Ag4Zn4AlGa3Te12 (P1)

This crystal was derived from AgZnGaTe3 (Cm; itself a constructed crystal) by replacing 25% of the Ga by Al in an ordered pattern.

Structure relaxed by HSE06 in our DFT code. Relaxed separately: r2SCAN (our DFT code).

Computing times, on virtual CPUs of a shared AMD EPYC server
Method | k-points | One run
HSE06 (our DFT code) | 3×2×2 | 2 min on 6 CPUs
r2SCAN (our DFT code) | 3×2×2 | 2.5 min on 2 CPUs
TM (VASP) | 3×2×2 | not given
r2SCAN+D4+SOC (our DFT code) | 3×2×2 | 77 s on 12 CPUs
One run is the wall time to compute the 24-atom cell from scratch, at fixed geometry with those k-points, plus any analysis of its bands, orbitals and charges, which differs between methods.

Spin-orbit coupling is left out of the properties listed below, though the crystal holds Te.

The crystal is triclinic (P1). Its primitive cell in fractional coordinates:
a, b, c = 7.683, 9.808, 9.811 Å; α, β, γ = 95.62°, 83.49°, 96.55°
Zn 0.2511 0.0837 0.5828
Zn 0.5014 0.8339 0.8331
Zn 0.7504 0.5835 0.0831
Zn 0.9998 0.3327 0.3334
Al 0.9908 0.6621 0.6684
Ga 0.2379 0.4107 0.9193
Ga 0.4884 0.1611 0.169
Ga 0.7379 0.9112 0.4187
Ag 0.9978 0.9992 0.0006
Ag 0.2478 0.7494 0.251
Ag 0.498 0.4997 0.5017
Ag 0.7476 0.2507 0.751
Te 0.0517 0.8564 0.489
Te 0.3014 0.6068 0.7391
Te 0.5516 0.3564 0.9885
Te 0.8021 0.1059 0.2379
Te 0.076 0.1906 0.8061
Te 0.3264 0.9407 0.0564
Te 0.5762 0.6904 0.3066
Te 0.8283 0.4425 0.5567
Te 0.5564 0.0124 0.6414
Te 0.8067 0.761 0.8901
Te 0.0556 0.5117 0.1417
Te 0.3061 0.2623 0.3914

At 0 K, the machine-learned potential PET-OMat-S finds no imaginary vibration in a supercell of 48 atoms.

Band gap (eV): HSE06 gives 1.02, r2SCAN gives 0.59
Formation energy (eV/atom): HSE06 gives −0.472, r2SCAN gives −0.414
Volume per atom (Å³): HSE06 gives 30.29, r2SCAN gives 30.02
Harmonic-mean electron mass (m_e): HSE06 gives 0.117, r2SCAN gives 0.101

In HSE06 the gap is nearly direct in this ordered cell. Local-orbital LDA in the program SIESTA disagrees on the band gap, giving 0.00 eV. PBEsol in our DFT code disagrees on the band gap, giving 0.20 eV. The hybrid DD-RSH-CAM in the program VASP has no result, as it needs a permittivity, and no sound one was reached.